Relaxed structures from a DFT study of the gas-phase silylation HfF4 + SiH4 → Hf(SiH3)F3 + HF

They can include metastable forms and fragments. Learned potentials proposed many of the starting structures.

The products' complex (4 F, 4 H, 1 Hf and 1 Si atoms, singlet), relaxed in ωB97X-D3(BJ):
10
pbc="F F F"
Hf 0.74 1.085 -0.514
F -0.503 2.446 -0.998
F 1.94 0.388 -1.82
F 1.878 1.927 0.75
F -0.81 -0.262 -1.753
Si -0.31 -0.829 1.161
H -1.108 -0.888 -1.086
H -1.174 -0.364 2.281
H 0.621 -1.865 1.689
H -1.273 -1.637 0.289
